Relaxed structures: amorphous SiO2/HfO2 with an oxide layer of 75% Sn and 25% B

Each slab has the added oxide between SiO2 below and HfO2 above. Learned potentials melted, quenched and relaxed it. DFT then relaxed only its middle, for up to 12 steps.

A slab (B2Hf24O111Si24Sn6), relaxed in r2SCAN:
167
Lattice="10.5 0 0 0 10.5 0 0 0 29" pbc="T T F"
O 8.064 9.692 5.185
O 6.904 7.275 5.426
O 8.141 2.042 5.627
O 1.685 6.778 5.696
O 9.667 7.594 5.701
O 1.143 9.414 5.69
O 4.306 6.373 5.823
Si 8.178 8.204 5.89
O 1.596 1.596 6.004
O 2.412 4.269 6.064
Si 8.206 0.493 6.18
Si 0.683 7.931 6.224
O 10.346 3.455 6.379
Si 2.838 5.842 6.35
Si 5.647 7.048 6.479
Si 0.858 0.258 6.572
Si 1.409 3.101 6.637
O 9.749 0.4 6.694
Si 8.802 3.103 6.703
O 8.108 4.556 6.878
O 5.395 8.51 7.208
O 6.993 0.261 7.275
O 7.948 8.412 7.511
O 6.148 6.028 7.627
O 2.857 6.079 7.944
O 0.767 7.976 7.854
Si 6.639 9.309 7.943
O 8.52 2.298 8.1
O 1.36 10.481 8.095
O 1.627 2.932 8.224
Si 7.375 5.182 8.195
Si 0.899 9.18 8.945
O 6.852 3.969 9.129
Si 7.561 2.559 9.405
Si 3.163 5.773 9.545
O 7.441 6.285 9.478
O 6.799 9.516 9.509
O 6.312 1.577 9.57
O 4.728 5.333 9.716
Si 1.761 3.166 9.813
O 4.911 7.798 9.768
O 2.271 8.828 9.759
O 4.375 10.321 9.786
O 1.992 4.739 9.904
O 10.175 9.212 10.015
Si 5.871 6.473 10.07
Si 5.895 0.17 10.173
Si 3.775 8.873 10.3
O 3.035 2.53 10.62
O 0.404 2.793 10.575
O 8.375 2.557 10.791
O 2.922 6.68 10.932
Si 9.66 3.261 11.512
O 9.452 4.851 11.647
Si 9.676 8.934 11.573
O 6.219 0.068 11.747
O 6.21 6.511 11.659
O 8.112 8.394 11.681
O 3.878 9.047 11.91
Si 3.681 2.997 12.05
O 5.218 2.448 12.207
O 3.792 4.579 12.259
O 0.076 7.792 12.277
O 9.775 10.36 12.326
Si 2.86 5.904 12.403
Si 7.255 7.344 12.558
Si 5.856 1.139 12.877
O 1.444 5.373 12.894
O 9.814 2.709 13.028
Sn 10.12 6.039 13.095
O 2.853 2.315 13.263
O 3.503 6.9 13.514
O 8.211 6.578 13.615
O 6.211 7.955 13.726
Hf 4.197 8.669 13.722
Sn 9.347 1.023 13.833
O 7.208 1.351 13.761
O 4.774 0.419 13.904
O 2.507 9.632 14.452
O 0.873 0.725 14.722
Hf 3.014 1.168 14.805
B 1.167 9.835 14.782
O 8.524 10.043 15.035
O 10.198 5.583 15.083
O 6.471 5.266 15.332
O 0.333 8.954 15.263
Sn 6.754 7.214 15.597
Sn 6.807 0.378 15.707
O 8.873 2.432 15.69
O 5.715 9.182 15.733
O 5.877 2.105 15.843
O 2.805 5.395 15.882
Sn 7.234 3.648 16.029
O 3.214 2.759 16.121
O 8.546 7.464 16.395
O 3.421 7.616 16.641
O 3.74 0.352 16.665
B 2.641 6.518 16.71
Si 2.508 4.069 16.754
Hf 9.524 9.367 16.804
Hf 9.919 5.978 16.879
O 8.217 0.569 17.285
O 0.977 3.595 17.307
O 8.625 4.284 17.542
O 6.108 7.417 17.482
O 0.143 7.918 17.525
O 0.331 0.406 17.628
Hf 9.724 2.145 17.607
Hf 4.57 9.046 17.606
Hf 4.598 2.022 17.742
O 6.031 3.579 17.713
O 1.647 6.227 17.658
O 5.82 0.297 17.88
O 3.368 4.156 18.176
O 8.402 9.106 18.776
O 3.137 9.363 18.912
O 9.167 6.52 19.029
O 3.068 1.792 19.087
Hf 1.753 0.182 19.211
Hf 7.304 0.227 19.237
O 8.509 2.107 19.194
Hf 7.297 7.356 19.2
Hf 7.188 3.723 19.308
Hf 0.607 7.206 19.279
Sn 1.9 3.577 19.389
O 0.594 2.087 19.696
O 6.019 8.978 19.716
O 5.955 2.087 19.757
O 0.855 5.252 19.843
O 6.41 5.542 19.756
O 0.598 9.116 19.869
O 1.966 0.247 21.421
O 7.216 0.253 21.429
O 1.966 3.754 21.422
O 7.222 3.751 21.43
O 1.971 7.25 21.422
O 7.222 7.244 21.427
O 4.69 0.253 21.624
O 9.936 0.25 21.614
O 4.692 3.75 21.616
O 9.942 3.754 21.626
O 4.694 7.25 21.624
O 9.943 7.253 21.619
Hf 0.552 2 21.902
Hf 5.807 2.002 21.913
Hf 0.557 5.504 21.907
Hf 5.809 5.499 21.91
Hf 0.556 9.004 21.904
Hf 5.805 9.001 21.91
Hf 3.216 0.25 23.009
Hf 8.47 0.249 23.011
Hf 3.219 3.749 23.006
Hf 8.47 3.751 23.017
Hf 3.219 7.249 23.01
Hf 8.472 7.25 23.012
O 1.919 2 23.375
O 4.361 2.005 23.434
O 7.173 2.004 23.389
O 9.614 1.996 23.43
O 1.921 5.505 23.385
O 4.363 5.496 23.429
O 7.173 5.5 23.388
O 9.617 5.505 23.435
O 1.923 9.002 23.379
O 4.364 8.999 23.434
O 7.175 9 23.38
O 9.617 9.003 23.432

A slab (B2Hf24O111Si24Sn6), relaxed in r2SCAN:
167
Lattice="10.5 0 0 0 10.5 0 0 0 29" pbc="T T F"
O 3.106 8.949 5.144
O 0.48 10.253 5.174
O 5.95 8.423 5.296
O 4.925 0.256 5.625
O 8.492 9.428 5.732
Si 4.584 9.181 5.822
O 8.967 1.576 5.874
Si 1.683 9.349 5.868
O 7.892 6.78 5.971
Si 9.61 0.079 6.052
Si 7.364 8.308 6.14
O 0.907 7.991 6.261
O 6.48 2.259 6.388
O 8.209 4.13 6.564
O 10.202 5.732 6.683
Si 5.309 1.259 6.829
Si 8.014 2.541 6.796
Si 8.597 5.654 6.915
O 3.987 2.076 7.198
O 2.145 10.183 7.179
Si 0.682 6.831 7.339
O 4.511 8.769 7.417
O 10.131 0.107 7.609
O 2.105 6.207 7.711
O 7.072 8.589 7.723
O 5.833 0.377 8.092
Si 1.116 0.447 8.173
O 1.533 2.036 8.158
O 8.243 2.182 8.368
Si 3.064 2.583 8.396
Si 5.747 9.278 8.362
O 3.358 4.165 8.463
O 8.265 6.064 8.464
O 0.012 7.313 8.744
Si 2.675 5.5 9.031
Si 9.135 6.982 9.512
O 3.742 6.489 9.675
O 1.163 10.398 9.665
O 3.587 1.922 9.786
O 5.46 8.581 9.832
Si 7.751 2.305 9.914
O 6.552 3.411 10.026
O 1.472 5.02 10.01
O 8.408 8.325 10
O 7.503 0.731 10.321
Si 4.837 7.244 10.604
O 9.024 2.84 10.846
O 9.705 6.224 10.868
O 5.965 6.155 11.025
Sn 8.468 9.813 11.222
Si 0.643 5.532 11.28
Si 1.182 10.415 11.274
Si 3.566 1.733 11.379
O 1.79 9.017 11.696
O 10.159 0.053 11.828
O 4.833 0.783 11.8
O 2.126 1.12 11.805
Sn 6.065 4.305 11.783
O 4.005 7.69 11.92
O 3.779 3.185 12.127
O 1.532 6.54 12.126
O 0.153 4.319 12.247
Si 9.207 3.538 12.28
O 6.813 2.525 12.392
O 8.131 4.825 12.548
Si 2.494 7.82 12.499
Si 6.022 1.21 12.833
O 8.281 8.171 12.778
O 7.231 10.45 12.903
O 5.275 4.71 13.593
O 9.174 2.657 13.653
Sn 8.901 6.363 13.668
Si 7.615 9.2 13.969
Sn 3.478 3.606 14.142
O 2.447 8.068 14.054
O 5.373 1.494 14.25
O 6.179 8.682 14.394
O 2.414 5.191 14.523
O 2.386 2.102 14.824
O 8.975 9.399 14.807
O 9.602 4.784 14.987
O 7.518 6.455 15.009
Si 8.832 3.305 15.133
O 4.741 6.975 15.308
O 0.153 6.774 15.435
O 7.27 3.536 15.461
Hf 6.001 5.239 15.499
B 5.473 8.137 15.458
Sn 2.474 6.846 15.617
Sn 9.495 0.475 15.921
O 4.558 3.708 15.857
B 10.058 5.677 16.038
O 7.476 0.56 16.07
O 0.994 0.359 16.17
Hf 5.788 1.632 16.221
O 9.586 2.424 16.227
O 3.962 0.617 16.323
Si 2.436 1.337 16.3
O 5.586 8.76 16.645
O 2.455 8.5 16.749
O 9.741 5.393 17.293
O 2.543 2.617 17.423
O 5.657 5.514 17.508
O 2.676 5.731 17.454
O 5.665 2.872 17.822
O 9.421 10.144 17.776
Hf 3.998 4.082 17.922
O 2.4 0.276 18.027
O 5.857 0.351 18.002
Hf 4.101 9.52 18.033
Hf 0.989 9.294 18.072
Hf 7.285 9.304 18.145
O 7.928 7.426 18.493
O 0.352 7.527 18.75
O 5.603 8.364 19.054
Hf 9.432 6.086 19.163
O 2.75 8.405 19.17
O 0.435 2.402 19.338
Hf 6.083 6.435 19.274
Hf 2.223 6.519 19.332
Hf 9.357 1.237 19.443
Hf 2.257 1.65 19.465
Hf 5.752 1.707 19.498
O 7.707 2.253 19.454
O 3.935 2.856 19.627
O 4.131 5.51 19.668
O 4.159 0.198 19.838
O 7.75 10.168 19.838
O 0.635 10.353 19.834
O 0.675 5.259 19.87
O 7.656 5.269 19.854
O 2.388 1.154 21.488
O 5.889 1.154 21.492
O 9.389 1.155 21.491
O 2.39 6.406 21.497
O 5.889 6.402 21.494
O 9.392 6.406 21.494
O 2.392 3.879 21.687
O 5.891 3.875 21.688
O 9.392 3.879 21.691
O 2.392 9.127 21.69
O 5.892 9.125 21.686
O 9.39 9.127 21.688
Hf 0.642 4.994 21.979
Hf 4.142 4.992 21.977
Hf 7.642 4.991 21.976
Hf 0.64 10.242 21.973
Hf 4.143 10.24 21.972
Hf 7.643 10.242 21.975
Hf 2.391 2.404 23.074
Hf 5.891 2.403 23.078
Hf 9.391 2.404 23.077
Hf 2.39 7.656 23.082
Hf 5.891 7.654 23.078
Hf 9.39 7.655 23.079
O 0.641 1.109 23.445
O 4.141 1.108 23.442
O 7.642 1.108 23.449
O 7.641 6.359 23.448
O 0.644 3.549 23.501
O 4.141 3.55 23.502
O 7.64 3.549 23.503
O 0.64 6.36 23.453
O 4.143 6.359 23.45
O 0.64 8.802 23.501
O 4.142 8.801 23.502
O 7.639 8.8 23.503

A slab (B2Hf24O111Si24Sn6), relaxed in r2SCAN:
167
Lattice="10.5 0 0 0 10.5 0 0 0 29" pbc="T T F"
O 5.563 3.87 5.114
O 8.309 4.967 5.128
O 2.836 3.386 5.348
O 0.028 6.51 5.388
O 0.514 9.245 5.503
O 0.252 3.848 5.611
O 1.137 1.319 5.806
Si 7.028 4.199 5.816
Si 9.777 5.136 5.85
O 6.629 0.207 6.008
O 9.182 0.542 6.027
O 7.637 2.713 6.024
Si 4.324 3.213 5.99
O 4.456 1.588 6.119
Si 1.472 2.885 6.085
Si 0.607 7.782 6.218
O 4.326 9.26 6.167
Si 0.201 0.11 6.339
Si 7.81 1.194 6.524
O 2.194 7.564 6.536
Si 5.103 0.162 6.56
O 6.644 5.121 7.111
Si 3.623 8.075 7.106
O 4.559 6.758 7.32
O 4.365 4.037 7.413
O 9.522 5.233 7.437
O 10.154 7.907 7.541
O 1.792 2.909 7.676
Si 5.218 5.362 7.879
O 0.399 10.289 7.96
O 7.838 1.337 8.126
O 5.194 0.178 8.168
O 3.38 8.829 8.532
Si 10.381 8.952 8.773
Si 9.341 4.765 8.954
O 8.012 3.863 9.148
Si 1.501 3.309 9.199
O 10.482 3.723 9.343
Si 4.396 9.817 9.331
O 5.572 5.493 9.413
Si 7.829 2.271 9.453
O 2.392 4.596 9.669
O 9.074 9.28 9.684
O 0.82 8.099 9.796
O 9.51 6.054 9.914
O 1.658 2.034 10.179
O 6.437 2.144 10.246
O 3.453 0.161 10.317
O 5.38 9.026 10.338
O 8.928 1.764 10.501
O 4.047 2.677 10.676
Si 0.057 6.985 10.739
Si 2.961 1.53 10.96
Si 5.413 5.766 10.983
Si 2.541 5.338 11.098
O 3.868 6.242 11.166
Si 9.011 9.195 11.331
Si 5.494 2.808 11.351
O 1.215 6.157 11.469
O 6.34 6.939 11.554
O 5.799 4.365 11.708
Si 6.073 8.537 11.723
O 9.679 7.802 11.815
O 7.491 9.289 11.82
Si 9.307 1.439 12.03
O 9.866 10.405 11.97
O 2.707 4.243 12.271
O 10.483 2.433 12.498
O 2.773 1.322 12.591
O 5.493 1.972 12.731
O 8.062 1.434 13.065
O 5.251 8.8 13.098
B 2.897 4.308 13.597
Sn 1.192 1.736 13.838
O 8.54 4.153 14.198
Sn 4.36 1.526 14.307
O 2.019 3.502 14.339
O 3.768 5.01 14.338
Sn 7.427 2.593 14.473
Si 5.391 9.052 14.727
O 0.096 0.483 14.807
O 5.619 0.169 14.91
O 5.542 3.033 15.067
O 2.674 0.951 15.168
O 0.244 5.745 15.376
O 6.638 8.271 15.399
O 4.046 8.591 15.521
Hf 1.765 4.753 16.024
Hf 9.072 4.86 15.951
Hf 4.967 4.863 16.094
O 6.989 5.498 16.108
Hf 1.213 10.178 16.241
O 7.888 2.664 16.416
O 0.183 3.374 16.423
O 0.114 8.56 16.435
O 3.127 6.158 16.534
O 3.486 3.415 16.571
O 9.008 6.878 17.067
B 9.536 8.175 17.105
Hf 7.008 7.452 17.167
Hf 3.764 7.885 17.414
O 5.29 6.379 17.558
O 0.642 0.734 17.737
O 8.668 9.031 17.806
O 2.392 9.309 17.777
O 5.516 8.843 17.96
O 5.502 3.884 18.067
O 8.946 4.378 18.075
O 1.733 4.498 18.115
Hf 7.408 2.885 18.332
Sn 0.232 2.913 18.378
Sn 3.554 2.938 18.481
O 4.022 1.043 18.733
O 6.862 1.05 18.84
O 9.148 1.896 19.061
O 7.205 6.63 19.232
O 1.86 2.134 19.314
O 3.55 6.727 19.322
Hf 1.997 0.059 19.399
Sn 5.438 10.252 19.42
Hf 8.822 10.401 19.399
Hf 5.46 5.528 19.479
O 0.161 6.788 19.458
Hf 8.998 5.708 19.595
Hf 1.825 5.769 19.662
O 3.739 4.216 20.015
O 7.144 4.176 20.024
O 0.168 9.74 19.978
O 0.111 4.224 20.062
O 7.197 9.401 20.09
O 3.664 9.46 20.073
O 1.911 0.16 21.657
O 5.416 0.157 21.656
O 8.914 0.161 21.657
O 1.92 5.41 21.67
O 5.419 5.409 21.67
O 8.922 5.414 21.676
O 1.915 2.883 21.861
O 5.418 2.882 21.858
O 8.918 2.886 21.865
O 1.92 8.13 21.853
O 5.418 8.128 21.854
O 8.919 8.133 21.862
Hf 0.17 9.248 22.138
Hf 3.669 9.246 22.136
Hf 7.167 9.246 22.14
Hf 0.168 4.001 22.157
Hf 3.667 3.998 22.15
Hf 7.167 4 22.155
Hf 1.914 1.408 23.244
Hf 5.416 1.408 23.243
Hf 8.915 1.408 23.246
Hf 1.921 6.663 23.252
Hf 5.418 6.662 23.253
Hf 8.921 6.665 23.258
O 0.163 0.113 23.613
O 3.666 0.115 23.608
O 7.164 0.113 23.613
O 0.176 5.367 23.633
O 3.671 5.366 23.625
O 7.169 5.367 23.63
O 0.165 2.555 23.679
O 3.665 2.556 23.674
O 7.164 2.555 23.677
O 0.173 7.811 23.672
O 3.669 7.811 23.672
O 7.167 7.81 23.674

A slab (B2Hf24O111Si24Sn6), relaxed in r2SCAN:
167
Lattice="10.5 0 0 0 10.5 0 0 0 29" pbc="T T F"
O 8.124 0.929 5.204
O 7.974 6.078 5.348
O 9.106 3.44 5.405
O 7.489 8.835 5.421
O 5.513 0.102 5.518
O 0.269 1.223 5.476
Si 9.298 1.867 5.842
Si 7.098 10.354 5.866
O 2.879 0.58 6.016
O 4.642 2.486 6.109
Si 8.251 4.642 6.127
O 5.643 7.14 6.141
Si 7.268 7.373 6.102
O 6.774 4.021 6.327
O 1.047 9.253 6.281
Si 1.318 0.357 6.397
Si 4.408 0.924 6.401
O 4.247 4.987 6.364
O 2.831 7.26 6.46
Si 5.257 3.793 6.795
Si 4.265 6.544 6.784
Si 1.547 7.996 7.187
O 7.22 0.104 7.478
O 9.171 1.807 7.463
O 9.016 5.047 7.516
O 0.276 7.023 7.47
O 8.074 7.434 7.535
O 1.049 0.831 7.934
O 4.71 0.629 7.991
Si 9.333 6.546 8.09
O 5.75 8.758 8.294
O 5.366 3.629 8.408
O 4.401 6.579 8.406
Si 6.03 10.327 8.532
Si 10.263 1.562 8.615
O 2.059 8.61 8.595
O 2.837 3.448 8.968
O 0.179 3.025 9.142
Si 5.284 7.6 9.322
Si 4.34 3.416 9.609
O 9.21 6.546 9.698
O 9.806 0.6 9.858
O 6.325 0.319 10.041
Si 1.529 3.248 9.969
Si 2.61 8.126 10.016
O 6.566 7.003 10.109
O 2.223 6.572 10.209
O 8.38 8.936 10.171
O 4.191 8.283 10.306
O 4.369 2.006 10.401
Si 8.092 7.381 10.553
O 1.812 1.889 10.812
O 4.594 4.53 10.787
Si 9.143 10.129 10.954
O 1.214 4.423 11.054
O 1.811 9.001 11.1
Si 3.246 1.735 11.556
Si 1.756 5.844 11.572
Si 6.496 0.45 11.662
O 8.113 0.447 11.876
O 8.35 7.102 12.116
O 10.005 9.331 12.148
O 3.473 0.38 12.321
Si 4.117 4.419 12.344
O 0.706 6.879 12.274
Si 0.912 8.502 12.327
O 5.821 9.611 12.284
O 6.044 1.768 12.491
O 3.349 3.013 12.586
O 3.039 5.624 12.576
O 5.31 4.369 13.447
O 5.989 7.286 13.498
O 1.235 1.351 13.722
O 1.524 8.866 13.743
Si 5.759 8.882 13.727
Sn 8.527 7.928 13.877
Hf 2.654 10.44 14.078
Sn 5.865 2.412 14.334
O 7.205 9.382 14.403
O 0.861 4.81 14.514
O 4.459 9.136 14.67
Sn 0.833 2.837 14.872
Hf 6.165 5.829 14.872
O 4.235 1.482 15.007
O 8.241 6.327 14.98
O 6.816 3.889 15.344
O 7.094 1.339 15.484
O 4.17 5.939 15.521
O 9.363 8.728 15.54
O 9.575 2.297 15.631
Sn 2.219 5.456 15.827
O 2.42 0.426 15.975
O 2.407 3.279 16.04
Hf 8.448 0.056 16.151
B 3.528 1.177 16.198
O 6.327 7.264 16.292
O 2.292 7.424 16.435
Hf 4.378 7.825 16.642
Sn 8.118 3.179 16.77
Hf 8.441 7.256 17.063
O 8.521 5.103 17.372
O 3.858 1.469 17.468
O 7.651 9.458 17.544
O 1.505 4.961 17.636
O 8.272 1.415 17.818
O 3.599 9.261 17.839
O 0.437 9.983 17.763
O 6.621 3.639 18.126
O 10.313 7.191 18.099
Hf 2.252 2.983 18.166
O 4.578 6.719 18.209
Sn 1.608 8.424 18.154
O 0.378 2.345 18.317
O 4.254 3.703 18.472
B 5.472 3.009 18.628
O 7.59 7.086 18.816
O 5.629 1.776 19.221
Hf 7.362 0.214 19.269
Hf 3.917 0.265 19.269
Hf 7.474 5.258 19.324
Hf 0.498 5.653 19.307
Hf 0.482 0.651 19.379
Hf 3.828 5.536 19.487
O 2.107 6.931 19.464
O 2.411 1.596 19.609
O 2.066 9.681 19.847
O 5.666 9.778 19.846
O 2.096 4.353 19.888
O 9.287 4.629 19.914
O 9.165 10.177 19.907
O 5.659 4.849 20.056
O 0.422 0.473 21.544
O 3.922 0.48 21.54
O 7.422 0.48 21.542
O 0.426 5.723 21.547
O 3.923 5.732 21.545
O 7.421 5.733 21.548
O 0.424 3.197 21.738
O 3.923 3.205 21.741
O 7.426 3.207 21.735
O 0.422 8.447 21.729
O 3.923 8.454 21.742
O 7.422 8.454 21.741
Hf 2.173 4.319 22.03
Hf 5.674 4.323 22.026
Hf 9.176 4.321 22.029
Hf 2.171 9.568 22.022
Hf 5.672 9.571 22.028
Hf 9.173 9.57 22.023
Hf 0.422 1.73 23.129
Hf 3.922 1.732 23.126
Hf 7.423 1.736 23.125
Hf 0.423 6.985 23.127
Hf 3.922 6.983 23.131
Hf 7.422 6.986 23.132
O 2.171 0.438 23.494
O 5.67 0.443 23.497
O 9.171 0.44 23.496
O 2.175 5.69 23.502
O 5.671 5.692 23.5
O 9.173 5.692 23.5
O 2.171 2.879 23.558
O 5.675 2.883 23.55
O 9.173 2.882 23.555
O 2.167 8.132 23.553
O 5.673 8.134 23.559
O 9.176 8.134 23.552

A slab (B2Hf24O111Si24Sn6), relaxed in r2SCAN:
167
Lattice="10.5 0 0 0 10.5 0 0 0 29" pbc="T T F"
O 7.371 4.934 5.146
O 4.651 5.591 5.119
O 6.246 7.569 5.333
O 1.428 1.684 5.394
O 9.384 2.866 5.388
O 2.756 3.813 5.355
Si 6.162 5.963 5.636
O 9.777 0.232 5.658
O 4.251 1.66 5.82
Si 3.29 5.213 5.937
O 2.093 6.323 5.949
Si 10.389 1.69 5.962
Si 2.782 2.344 6.043
O 6.855 2.518 5.998
Si 8.045 3.649 5.975
O 6.211 10.37 5.959
O 8.3 8.687 6.106
O 0.492 8.458 6.296
Si 6.706 8.83 6.279
Si 5.757 1.38 6.434
Si 9.676 9.382 6.542
Si 1.117 7.121 6.988
O 6.214 5.723 7.241
O 8.59 4.231 7.415
O 3.717 4.89 7.467
O 10.267 6.33 7.474
O 10.495 1.789 7.594
O 2.528 2.356 7.661
O 6.161 8.542 7.776
O 5.701 1.542 8.046
O 9.468 9.701 8.113
Si 9.78 4.975 8.24
O 0.676 4.146 8.278
Si 5.046 5.304 8.273
O 2.06 7.514 8.259
Si 1.121 2.605 8.435
O 5.653 4.05 9.097
O 4.814 6.651 9.157
Si 5.725 8.009 9.245
Si 5.536 2.455 9.367
Si 9.866 9.945 9.639
O 9.212 5.196 9.72
O 0.895 9.396 9.71
Si 1.585 7.942 9.769
O 1.453 2.196 9.959
O 4.074 2.288 9.963
O 4.946 9.213 10.034
O 7.005 7.59 10.13
O 9.672 0.908 10.23
O 0.61 6.828 10.382
O 6.585 1.944 10.503
O 9.057 9.029 10.726
Si 2.803 1.842 10.793
O 2.795 8.09 10.815
Si 9.976 5.859 10.988
O 2.959 0.256 11.059
Si 3.752 9.344 11.135
Si 8 7.979 11.337
O 8.84 6.665 11.81
O 0.172 4.71 11.859
Si 6.737 1.811 12.101
O 2.749 2.721 12.146
Sn 10.025 0.782 12.257
O 6.414 3.386 12.614
O 7.188 8.62 12.574
O 8.14 1.371 12.669
O 4.234 9.21 12.676
O 5.575 0.929 12.798
Sn 1.628 4.079 12.957
B 6.07 4.195 13.527
Si 4.829 10.309 13.695
O 2.685 5.366 13.892
O 0.586 2.892 14.037
O 5.738 5.018 14.382
O 9.429 8.235 14.484
Sn 7.518 8.64 14.52
O 3.773 0.653 14.629
O 5.708 9.502 14.834
Si 10.405 2.574 15.447
O 8.801 2.893 15.396
O 10.473 0.951 15.514
O 9.196 5.194 15.567
O 7.282 6.974 15.552
O 4.334 7.086 15.726
O 3.403 10.252 15.71
B 8.427 4.141 15.823
Sn 2.741 5.875 15.793
Hf 9.617 7.09 16.095
O 0.972 6.427 16.166
Hf 5.908 5.851 16.408
O 7.873 9.475 16.422
O 4.039 4.535 16.526
O 7.251 4.213 16.58
O 0.619 3.273 16.721
Hf 4.542 8.947 16.733
O 0.184 8.876 16.813
Sn 9.46 0.086 16.886
O 2.83 8.361 17.462
O 5.855 7.488 17.819
Si 1.369 8.895 17.931
O 8.595 1.736 17.973
O 8.771 7.154 18.041
O 5.663 10.031 18.197
O 1.546 10.475 18.238
O 2.231 5.253 18.345
O 5.725 5.037 18.388
Sn 3.923 3.94 18.481
O 5.342 2.497 18.628
Hf 7.334 3.467 18.648
Hf 0.627 3.845 18.613
O 9.152 4.48 18.578
Hf 7.378 8.801 18.555
O 9.128 9.83 18.699
O 2.454 2.718 18.971
O 1.006 7.901 19.189
Hf 5.624 0.847 19.797
O 0.149 2.303 19.794
Hf 8.953 6.123 19.793
Hf 1.882 0.977 19.897
Hf 9.065 0.961 19.911
Hf 2.235 6.546 19.936
Hf 5.562 6.455 19.907
O 3.936 7.537 19.997
O 7.314 7.487 20.106
O 7.355 2.172 20.16
O 3.779 0.232 20.313
O 7.341 4.935 20.305
O 3.93 4.954 20.321
O 0.379 5.304 20.282
O 7.243 10.141 20.305
O 0.294 10.38 20.52
O 2.071 0.969 22.021
O 5.565 0.968 22.015
O 9.074 0.971 22.014
O 2.071 6.218 22.018
O 5.569 6.219 22.018
O 9.072 6.222 22.015
O 2.069 3.696 22.212
O 5.566 3.697 22.207
O 9.068 3.699 22.208
O 2.072 8.945 22.209
O 5.567 8.947 22.214
O 9.071 8.951 22.21
Hf 0.318 4.816 22.501
Hf 3.818 4.817 22.503
Hf 7.318 4.816 22.501
Hf 0.322 10.067 22.502
Hf 3.819 10.065 22.507
Hf 7.319 10.064 22.501
Hf 2.069 2.232 23.603
Hf 5.567 2.231 23.597
Hf 9.069 2.23 23.596
Hf 2.069 7.481 23.601
Hf 5.569 7.48 23.602
Hf 9.07 7.483 23.598
O 0.319 0.941 23.973
O 3.82 0.942 23.976
O 7.32 0.941 23.966
O 0.317 3.382 24.027
O 3.819 3.383 24.029
O 7.316 3.38 24.023
O 0.32 6.193 23.969
O 3.819 6.191 23.973
O 7.32 6.191 23.97
O 0.32 8.634 24.027
O 3.818 8.632 24.034
O 7.319 8.632 24.026
